Orthorhombic Cs2CdSnTeSe3 from first principles

This crystal was modelled from Cs2ZnSnTe4 (I-42m; itself a constructed crystal) by replacing 75% of the Te by Se in an ordered pattern, then replacing Zn by Cd, then rearranging the Se and Te atoms into a pattern of space group Cmc21.

Method
Structure relaxed by HSE06 in our DFT code. Relaxed separately: r2SCAN (our DFT code) and the machine-learned potential SevenNet-l3i5.

Computing times, on virtual CPUs of a shared AMD EPYC server
Method | k-points | One run
HSE06 (our DFT code) | 4×3×3 | 3.3 min on 6 CPUs
HSE06 (VASP) | 2×2×2 | not given
r2SCAN (our DFT code) | 4×3×3 | 2.5 min on 2 CPUs
r2SCAN+D3(BJ)-ATM (our DFT code) | 4×3×3 | 45 s on 2 CPUs
TASK (GPAW) | 4×3×3 | not given
r2SCANh (VASP) | 2×2×2 | not given
SevenNet-l3i5 | n/a | under 1 s on 1 CPU
One run is the wall time to compute the 16-atom cell from scratch, at fixed geometry with those k-points, plus any analysis of its bands, orbitals and charges, which differs between methods. Semilocal runs correct the energies, forces and stresses of HSE06 (VASP) for a coarse k-mesh, and a single run's time leaves them out.

Spin-orbit coupling is left out of the properties listed below, though the crystal holds Te.

Properties
Method | Band gap (eV) | Formation energy (eV/atom) | Volume per atom (Å³) | Harmonic-mean hole mass (m_e)
HSE06 | 2.56 | −0.904 | 36.28 | n/a
r2SCAN | 2.01 | −0.964 | 35.78 | 0.67
SevenNet-l3i5 | n/a | −0.809 | 37.80 | n/a

In HSE06 the gap is direct in this ordered cell; the valence edge is mainly Se p and Te p.

Stability
At 0 K, SevenNet-l3i5 finds no imaginary vibration in a supercell of 32 atoms.

Structure
The crystal is orthorhombic (Cmc21). Its primitive cell in POSCAR format:
Cs2CdSnTeSe3
1.0
-0.0008 0.0008 -7.3067
0.1059 8.9135 0.001
8.9135 0.1059 -0.001
Cd Sn Se Te Cs
2 2 6 2 4
Direct
0.0063 0.9889 0.0111
0.5063 0.4982 0.5018
0.4963 0.9906 0.0094
0.9963 0.4965 0.5035
0.2686 0.1469 0.1563
0.7686 0.6434 0.6598
0.7345 0.1415 0.8585
0.7686 0.3402 0.3566
0.2686 0.8437 0.8531
0.2345 0.3456 0.6544
0.2383 0.6666 0.3334
0.7383 0.8206 0.1794
0.9986 0.0026 0.5252
0.4986 0.4845 0.9877
0.9986 0.4748 0.9974
0.4986 0.0123 0.5155